Relaxed structures from a DFT study of gaseous ZnEtPh; name: ethyl(phenyl)zinc

They can include metastable forms and fragments. An ion may have rearranged or come apart. Learned potentials proposed many of the starting structures.

The neutral form of ZnEtPh (8 C, 10 H and 1 Zn atoms, singlet), relaxed in ωB97X-D3(BJ):
19
pbc="F F F"
Zn -0.151 0.909 0.773
C 1.544 2.667 2.426
C 0.084 2.369 2.044
H 1.622 3.502 3.144
H 2.033 1.796 2.894
H 2.152 2.941 1.548
H -0.385 3.275 1.62
H -0.502 2.137 2.952
C -0.98 -0.328 -1.753
C -1.148 -1.368 -2.671
C -0.721 -2.658 -2.349
C -0.127 -2.898 -1.109
C 0.036 -1.851 -0.198
C -0.383 -0.54 -0.495
H -1.326 0.673 -2.036
H -1.614 -1.171 -3.641
H -0.851 -3.475 -3.065
H 0.21 -3.907 -0.85
H 0.506 -2.074 0.767

The cation of ZnEtPh (8 C, 10 H and 1 Zn atoms, charge +1, doublet), relaxed in ωB97X-D3(BJ):
19
pbc="F F F"
Zn -0.136 1.149 0.193
C 0.01 3.597 -1.473
C -0.271 3.275 -0.047
H 1.03 3.333 -1.791
H -0.065 4.704 -1.565
H -0.734 3.184 -2.172
H -1.308 3.364 0.314
H 0.497 3.52 0.703
C -0.405 -1.588 -0.693
C -0.312 -2.976 -0.55
C 0.163 -3.529 0.641
C 0.55 -2.705 1.7
C 0.465 -1.316 1.578
C -0.013 -0.777 0.378
H -0.78 -1.171 -1.631
H -0.615 -3.623 -1.377
H 0.233 -4.615 0.744
H 0.921 -3.142 2.631
H 0.771 -0.685 2.417

The anion of ZnEtPh (8 C, 10 H and 1 Zn atoms, charge -1, doublet), relaxed in ωB97X-D3(BJ):
19
pbc="F F F"
Zn 1.048 0.15 1.134
C 0.901 2.375 3.249
C 0.219 1.792 2.007
H 0.389 3.268 3.665
H 0.96 1.628 4.061
H 1.943 2.669 3.033
H 0.151 2.568 1.217
H -0.832 1.526 2.245
C -0.902 -0.245 -1.096
C -1.502 -0.811 -2.229
C -0.934 -1.937 -2.831
C 0.233 -2.482 -2.285
C 0.816 -1.901 -1.152
C 0.274 -0.766 -0.517
H -1.373 0.64 -0.648
H -2.417 -0.371 -2.646
H -1.396 -2.387 -3.717
H 0.69 -3.366 -2.746
H 1.731 -2.349 -0.744
